Relaxed crystal structures

FeCoP (Pnma), relaxed in PBE:
{"group": "Pnma", "cell": {"a": 5.696, "b": 3.515, "c": 6.516}, "sites": [["Fe", "4c", 0.0323, 0.25, 0.1627], ["Co", "4c", 0.1398, 0.25, 0.5667], ["P", "4c", 0.2562, 0.25, 0.8798]]}
